Relaxed structures from a DFT study of C2H5 adsorbed on Si-terminated PtSi(011) (axes b < a < c)

They can include metastable forms and reference structures, such as a clean host or a free molecule. Learned potentials proposed many of the starting structures, and made any amorphous part.

A slab (C2H5Pt48Si48), relaxed in rev-vdW-DF2 with the first 48 atoms held:
103
Lattice="13.2958 0 0 -5.9615 11.8844 0 0 0 25" pbc="T T F"
Si 6.135 1.099 6
Si 12.101 1.52 6
Si 1.321 4.07 6
Si 7.286 4.491 6
Si -3.494 7.041 6
Si 2.472 7.462 6
Si 4.988 10.012 6
Si -2.342 10.433 6
Pt 3.877 0.831 6.859
Pt 8.06 2.352 6.859
Pt -0.938 3.802 6.859
Pt 3.245 5.323 6.859
Pt 7.544 6.773 6.859
Pt -1.569 8.294 6.859
Pt 2.729 9.744 6.859
Pt 6.912 11.265 6.859
Pt 10.164 0.376 7.21
Pt 1.167 1.826 7.21
Pt 5.35 3.347 7.21
Pt 9.648 4.797 7.21
Pt 0.535 6.318 7.21
Pt 4.834 7.768 7.21
Pt -4.279 9.289 7.21
Pt 0.019 10.739 7.21
Si 7.906 0.108 8.069
Si 10.422 2.658 8.069
Si 3.091 3.079 8.069
Si 5.607 5.629 8.069
Si -1.723 6.051 8.069
Si 0.793 8.601 8.069
Si 6.758 9.022 8.069
Si -4.021 11.572 8.069
Si 4.608 0.151 9.099
Si 7.124 2.701 9.099
Si -0.206 3.122 9.099
Si 2.31 5.672 9.099
Si 8.275 6.093 9.099
Si -2.505 8.643 9.099
Si 3.461 9.065 9.099
Si 5.977 11.615 9.099
Pt 0.567 0.984 9.958
Pt 4.866 2.433 9.958
Pt 9.049 3.955 9.958
Pt 0.051 5.405 9.958
Pt 4.234 6.926 9.958
Pt 8.533 8.376 9.958
Pt -0.58 9.897 9.958
Pt 3.719 11.347 9.958
Pt 6.952 0.474 10.265
Pt 11.174 1.97 10.265
Pt 2.136 3.446 10.264
Pt 6.357 4.943 10.268
Pt -2.678 6.415 10.264
Pt 1.557 7.906 10.269
Pt 5.803 9.386 10.264
Pt -3.271 10.885 10.262
Si 2.841 1.303 11.123
Si 8.942 1.644 11.12
Si -1.97 4.272 11.121
Si 4.123 4.614 11.121
Si 6.505 7.245 11.119
Si -0.679 7.576 11.093
Si 1.708 10.214 11.113
Si 7.794 10.554 11.118
Si -0.436 1.231 12.29
Si 5.524 1.649 12.286
Si 8.029 4.198 12.289
Si 0.701 4.629 12.295
Si 3.203 7.183 12.289
Si 9.177 7.591 12.279
Si -1.594 10.142 12.294
Si 4.384 10.568 12.284
Pt 10.536 0.993 13.048
Pt 1.54 2.441 13.044
Pt 5.702 3.963 13.046
Pt 10.006 5.403 13.033
Pt 5.19 8.376 13.043
Pt 0.388 11.333 13.036
Pt 0.88 6.936 13.1
Pt -3.911 9.895 13.054
Pt 3.571 0.432 13.208
Pt 7.822 1.902 13.195
Pt -1.25 3.402 13.206
Pt 3.003 4.896 13.197
Pt 7.226 6.375 13.202
Pt -1.803 7.837 13.156
Pt 2.427 9.36 13.218
Pt 6.685 10.815 13.196
Si -1.019 5.691 14.148
Si 0.144 9.094 14.14
Si 2.672 11.639 14.129
Si 1.289 0.174 14.166
Si 3.804 2.733 14.155
Si 9.764 3.148 14.169
Si 4.946 6.125 14.169
Si 7.467 8.663 14.162
C -0.271 9.248 15.983
H -1.295 9.655 16.042
H -0.319 8.21 16.357
H 0.717 11.135 16.47
H 1.729 9.7 16.75
C 0.701 10.089 16.812
H 0.404 10.089 17.872

A slab (C2H5Pt48Si48), relaxed in rev-vdW-DF2 with the first 48 atoms held:
103
Lattice="13.2958 0 0 -5.9615 11.8844 0 0 0 25" pbc="T T F"
Si 6.135 1.099 6
Si 12.101 1.52 6
Si 1.321 4.07 6
Si 7.286 4.491 6
Si -3.494 7.041 6
Si 2.472 7.462 6
Si 4.988 10.012 6
Si -2.342 10.433 6
Pt 3.877 0.831 6.859
Pt 8.06 2.352 6.859
Pt -0.938 3.802 6.859
Pt 3.245 5.323 6.859
Pt 7.544 6.773 6.859
Pt -1.569 8.294 6.859
Pt 2.729 9.744 6.859
Pt 6.912 11.265 6.859
Pt 10.164 0.376 7.21
Pt 1.167 1.826 7.21
Pt 5.35 3.347 7.21
Pt 9.648 4.797 7.21
Pt 0.535 6.318 7.21
Pt 4.834 7.768 7.21
Pt -4.279 9.289 7.21
Pt 0.019 10.739 7.21
Si 7.906 0.108 8.069
Si 10.422 2.658 8.069
Si 3.091 3.079 8.069
Si 5.607 5.629 8.069
Si -1.723 6.051 8.069
Si 0.793 8.601 8.069
Si 6.758 9.022 8.069
Si -4.021 11.572 8.069
Si 4.608 0.151 9.099
Si 7.124 2.701 9.099
Si -0.206 3.122 9.099
Si 2.31 5.672 9.099
Si 8.275 6.093 9.099
Si -2.505 8.643 9.099
Si 3.461 9.065 9.099
Si 5.977 11.615 9.099
Pt 0.567 0.984 9.958
Pt 4.866 2.433 9.958
Pt 9.049 3.955 9.958
Pt 0.051 5.405 9.958
Pt 4.234 6.926 9.958
Pt 8.533 8.376 9.958
Pt -0.58 9.897 9.958
Pt 3.719 11.347 9.958
Pt 6.955 0.471 10.267
Pt 11.176 1.968 10.263
Pt 2.14 3.444 10.265
Pt 6.362 4.94 10.265
Pt -2.674 6.414 10.26
Pt 1.55 7.911 10.263
Pt 5.795 9.392 10.267
Pt -3.265 10.884 10.266
Si 2.845 1.302 11.123
Si 8.947 1.636 11.118
Si -1.968 4.271 11.118
Si 4.129 4.611 11.122
Si 6.503 7.247 11.098
Si -0.682 7.58 11.12
Si 1.701 10.211 11.12
Si 7.792 10.562 11.111
Si -0.424 1.229 12.287
Si 5.539 1.633 12.289
Si 8.057 4.18 12.28
Si 0.725 4.617 12.29
Si 3.25 7.158 12.296
Si 9.206 7.579 12.295
Si -1.579 10.135 12.285
Si 4.407 10.54 12.286
Pt 10.547 0.968 13.039
Pt 5.731 3.94 13.036
Pt 10.025 5.396 13.048
Pt 0.917 6.927 13.044
Pt -3.916 9.886 13.037
Pt 0.41 11.332 13.045
Pt 1.552 2.433 13.052
Pt 5.23 8.353 13.096
Pt 3.579 0.417 13.198
Pt 7.845 1.89 13.201
Pt -1.237 3.396 13.195
Pt 3.029 4.865 13.207
Pt 7.242 6.362 13.166
Pt -1.787 7.842 13.203
Pt 2.454 9.336 13.196
Pt 6.7 10.825 13.207
Si 1.297 0.17 14.148
Si 7.484 8.671 14.142
Si 3.823 2.71 14.167
Si 9.784 3.128 14.162
Si -0.995 5.685 14.162
Si 4.972 6.098 14.151
Si 0.164 9.082 14.153
Si 2.683 11.625 14.165
H -3.391 8.031 16.03
C 7.765 8.483 16.004
H 8.869 6.593 16.061
C 8.962 7.626 16.428
H 6.822 8.072 16.405
H 7.859 9.511 16.395
H 9.042 7.592 17.525

A slab (C2H5Pt48Si48), relaxed in rev-vdW-DF2 with the first 48 atoms held:
103
Lattice="13.2958 0 0 -5.9615 11.8844 0 0 0 25" pbc="T T F"
Si 6.135 1.099 6
Si 12.101 1.52 6
Si 1.321 4.07 6
Si 7.286 4.491 6
Si -3.494 7.041 6
Si 2.472 7.462 6
Si 4.988 10.012 6
Si -2.342 10.433 6
Pt 3.877 0.831 6.859
Pt 8.06 2.352 6.859
Pt -0.938 3.802 6.859
Pt 3.245 5.323 6.859
Pt 7.544 6.773 6.859
Pt -1.569 8.294 6.859
Pt 2.729 9.744 6.859
Pt 6.912 11.265 6.859
Pt 10.164 0.376 7.21
Pt 1.167 1.826 7.21
Pt 5.35 3.347 7.21
Pt 9.648 4.797 7.21
Pt 0.535 6.318 7.21
Pt 4.834 7.768 7.21
Pt -4.279 9.289 7.21
Pt 0.019 10.739 7.21
Si 7.906 0.108 8.069
Si 10.422 2.658 8.069
Si 3.091 3.079 8.069
Si 5.607 5.629 8.069
Si -1.723 6.051 8.069
Si 0.793 8.601 8.069
Si 6.758 9.022 8.069
Si -4.021 11.572 8.069
Si 4.608 0.151 9.099
Si 7.124 2.701 9.099
Si -0.206 3.122 9.099
Si 2.31 5.672 9.099
Si 8.275 6.093 9.099
Si -2.505 8.643 9.099
Si 3.461 9.065 9.099
Si 5.977 11.615 9.099
Pt 0.567 0.984 9.958
Pt 4.866 2.433 9.958
Pt 9.049 3.955 9.958
Pt 0.051 5.405 9.958
Pt 4.234 6.926 9.958
Pt 8.533 8.376 9.958
Pt -0.58 9.897 9.958
Pt 3.719 11.347 9.958
Pt 6.955 0.471 10.268
Pt 11.176 1.968 10.264
Pt 2.139 3.444 10.264
Pt 6.361 4.939 10.265
Pt -2.674 6.413 10.262
Pt 1.549 7.911 10.264
Pt 5.795 9.392 10.27
Pt -3.265 10.884 10.263
Si 2.846 1.302 11.122
Si 8.947 1.636 11.118
Si -1.969 4.271 11.119
Si 4.128 4.611 11.12
Si 6.505 7.246 11.096
Si -0.683 7.58 11.122
Si 1.702 10.211 11.121
Si 7.791 10.563 11.111
Si -0.425 1.228 12.286
Si 5.539 1.631 12.29
Si 8.058 4.18 12.28
Si 0.722 4.617 12.29
Si 3.249 7.159 12.295
Si 9.207 7.578 12.294
Si -1.576 10.134 12.284
Si 4.409 10.539 12.288
Pt 10.547 0.967 13.04
Pt 5.732 3.938 13.034
Pt 0.917 6.927 13.044
Pt -3.914 9.887 13.028
Pt 0.411 11.33 13.046
Pt 1.551 2.432 13.051
Pt 10.025 5.397 13.055
Pt 5.231 8.352 13.104
Pt 3.578 0.416 13.197
Pt 7.846 1.889 13.201
Pt -1.238 3.396 13.195
Pt 3.027 4.863 13.205
Pt 7.242 6.361 13.164
Pt -1.788 7.842 13.206
Pt 2.455 9.336 13.198
Pt 6.701 10.824 13.211
Si 1.296 0.172 14.148
Si 4.969 6.094 14.136
Si 7.495 8.671 14.139
Si 3.822 2.709 14.17
Si 9.783 3.129 14.161
Si -0.996 5.686 14.166
Si 0.164 9.082 14.153
Si 2.684 11.624 14.169
C 7.855 8.489 15.991
H 8.668 7.752 16.097
H 8.268 9.465 16.299
H 6.25 7.12 16.574
H 5.823 8.836 16.727
C 6.643 8.112 16.845
H 6.917 8.08 17.91

A slab (C2H5Pt48Si48), relaxed in rev-vdW-DF2 with the first 48 atoms held:
103
Lattice="13.2958 0 0 -5.9615 11.8844 0 0 0 25" pbc="T T F"
Si 6.135 1.099 6
Si 12.101 1.52 6
Si 1.321 4.07 6
Si 7.286 4.491 6
Si -3.494 7.041 6
Si 2.472 7.462 6
Si 4.988 10.012 6
Si -2.342 10.433 6
Pt 3.877 0.831 6.859
Pt 8.06 2.352 6.859
Pt -0.938 3.802 6.859
Pt 3.245 5.323 6.859
Pt 7.544 6.773 6.859
Pt -1.569 8.294 6.859
Pt 2.729 9.744 6.859
Pt 6.912 11.265 6.859
Pt 10.164 0.376 7.21
Pt 1.167 1.826 7.21
Pt 5.35 3.347 7.21
Pt 9.648 4.797 7.21
Pt 0.535 6.318 7.21
Pt 4.834 7.768 7.21
Pt -4.279 9.289 7.21
Pt 0.019 10.739 7.21
Si 7.906 0.108 8.069
Si 10.422 2.658 8.069
Si 3.091 3.079 8.069
Si 5.607 5.629 8.069
Si -1.723 6.051 8.069
Si 0.793 8.601 8.069
Si 6.758 9.022 8.069
Si -4.021 11.572 8.069
Si 4.608 0.151 9.099
Si 7.124 2.701 9.099
Si -0.206 3.122 9.099
Si 2.31 5.672 9.099
Si 8.275 6.093 9.099
Si -2.505 8.643 9.099
Si 3.461 9.065 9.099
Si 5.977 11.615 9.099
Pt 0.567 0.984 9.958
Pt 4.866 2.433 9.958
Pt 9.049 3.955 9.958
Pt 0.051 5.405 9.958
Pt 4.234 6.926 9.958
Pt 8.533 8.376 9.958
Pt -0.58 9.897 9.958
Pt 3.719 11.347 9.958
Pt 6.955 0.471 10.26
Pt 11.178 1.968 10.263
Pt 2.127 3.45 10.267
Pt 6.363 4.941 10.266
Pt -2.674 6.413 10.267
Pt 1.547 7.91 10.263
Pt 5.806 9.386 10.265
Pt -3.267 10.882 10.266
Si 2.837 1.304 11.098
Si 8.946 1.638 11.12
Si -1.966 4.269 11.12
Si 4.125 4.62 11.111
Si 6.513 7.244 11.123
Si -0.682 7.578 11.118
Si 1.699 10.213 11.117
Si 7.796 10.554 11.122
Si -0.417 1.215 12.296
Si 5.538 1.637 12.295
Si 8.05 4.193 12.285
Si 0.74 4.598 12.287
Si 3.243 7.17 12.287
Si 9.205 7.575 12.29
Si -1.572 10.121 12.28
Si 4.391 10.559 12.29
Pt 10.546 0.984 13.043
Pt 5.712 3.943 13.037
Pt 10.038 5.389 13.045
Pt 0.918 6.91 13.039
Pt -3.898 9.881 13.035
Pt 0.396 11.338 13.048
Pt 1.563 2.411 13.096
Pt 5.219 8.374 13.052
Pt 3.574 0.419 13.165
Pt 7.841 1.9 13.202
Pt -1.214 3.394 13.196
Pt 3.032 4.882 13.208
Pt 7.246 6.358 13.197
Pt -1.784 7.831 13.2
Pt 2.43 9.338 13.195
Pt 6.696 10.807 13.207
Si 3.817 2.727 14.143
Si 4.963 6.113 14.149
Si 1.304 0.155 14.151
Si 9.793 3.14 14.153
Si -0.985 5.682 14.166
Si 7.49 8.652 14.169
Si 0.155 9.07 14.161
Si 2.673 11.627 14.162
H 6.246 2.139 16.04
C 4.096 2.538 16.006
H 5.245 0.675 16.05
C 5.311 1.707 16.428
H 3.162 2.104 16.403
H 4.166 3.567 16.399
H 5.387 1.663 17.526

A slab (C2H5Pt48Si48), relaxed in rev-vdW-DF2 with the first 48 atoms held:
103
Lattice="13.2958 0 0 -5.9615 11.8844 0 0 0 25" pbc="T T F"
Si 6.135 1.099 6
Si 12.101 1.52 6
Si 1.321 4.07 6
Si 7.286 4.491 6
Si -3.494 7.041 6
Si 2.472 7.462 6
Si 4.988 10.012 6
Si -2.342 10.433 6
Pt 3.877 0.831 6.859
Pt 8.06 2.352 6.859
Pt -0.938 3.802 6.859
Pt 3.245 5.323 6.859
Pt 7.544 6.773 6.859
Pt -1.569 8.294 6.859
Pt 2.729 9.744 6.859
Pt 6.912 11.265 6.859
Pt 10.164 0.376 7.21
Pt 1.167 1.826 7.21
Pt 5.35 3.347 7.21
Pt 9.648 4.797 7.21
Pt 0.535 6.318 7.21
Pt 4.834 7.768 7.21
Pt -4.279 9.289 7.21
Pt 0.019 10.739 7.21
Si 7.906 0.108 8.069
Si 10.422 2.658 8.069
Si 3.091 3.079 8.069
Si 5.607 5.629 8.069
Si -1.723 6.051 8.069
Si 0.793 8.601 8.069
Si 6.758 9.022 8.069
Si -4.021 11.572 8.069
Si 4.608 0.151 9.099
Si 7.124 2.701 9.099
Si -0.206 3.122 9.099
Si 2.31 5.672 9.099
Si 8.275 6.093 9.099
Si -2.505 8.643 9.099
Si 3.461 9.065 9.099
Si 5.977 11.615 9.099
Pt 0.567 0.984 9.958
Pt 4.866 2.433 9.958
Pt 9.049 3.955 9.958
Pt 0.051 5.405 9.958
Pt 4.234 6.926 9.958
Pt 8.533 8.376 9.958
Pt -0.58 9.897 9.958
Pt 3.719 11.347 9.958
Pt 6.951 0.473 10.266
Pt 11.185 1.963 10.267
Pt 2.136 3.444 10.263
Pt 6.358 4.942 10.26
Pt -2.677 6.418 10.266
Pt 1.546 7.913 10.265
Pt 5.803 9.388 10.263
Pt -3.271 10.884 10.267
Si 2.839 1.303 11.118
Si 8.949 1.635 11.098
Si -1.96 4.273 11.111
Si 4.126 4.612 11.117
Si 6.508 7.246 11.12
Si -0.686 7.584 11.123
Si 1.697 10.214 11.122
Si 7.79 10.556 11.12
Si -0.463 1.237 12.287
Si 5.511 1.647 12.28
Si 8.035 4.198 12.295
Si 0.714 4.628 12.287
Si 3.228 7.173 12.29
Si 9.193 7.589 12.285
Si -1.598 10.139 12.29
Si 4.367 10.57 12.296
Pt 1.524 2.433 13.039
Pt 5.716 3.952 13.047
Pt 10.018 5.388 13.037
Pt 5.207 8.382 13.043
Pt -3.925 9.903 13.045
Pt 0.378 11.345 13.035
Pt 10.509 0.992 13.096
Pt 0.904 6.934 13.052
Pt 3.559 0.431 13.2
Pt 7.827 1.897 13.165
Pt -1.237 3.414 13.208
Pt 3.016 4.873 13.195
Pt 7.237 6.374 13.203
Pt -1.806 7.842 13.197
Pt 2.416 9.344 13.207
Pt 6.671 10.835 13.196
Si 9.781 3.15 14.142
Si -1.003 5.691 14.149
Si 1.279 0.182 14.166
Si 3.797 2.72 14.161
Si 4.953 6.116 14.162
Si 7.471 8.675 14.153
Si 0.135 9.088 14.169
Si 2.648 11.634 14.151
C 9.488 3.316 16.005
H 8.075 4.984 16.032
H 7.301 3.39 16.061
H 9.576 2.292 16.409
H 10.349 3.889 16.391
C 8.165 3.962 16.429
H 8.097 4.017 17.526
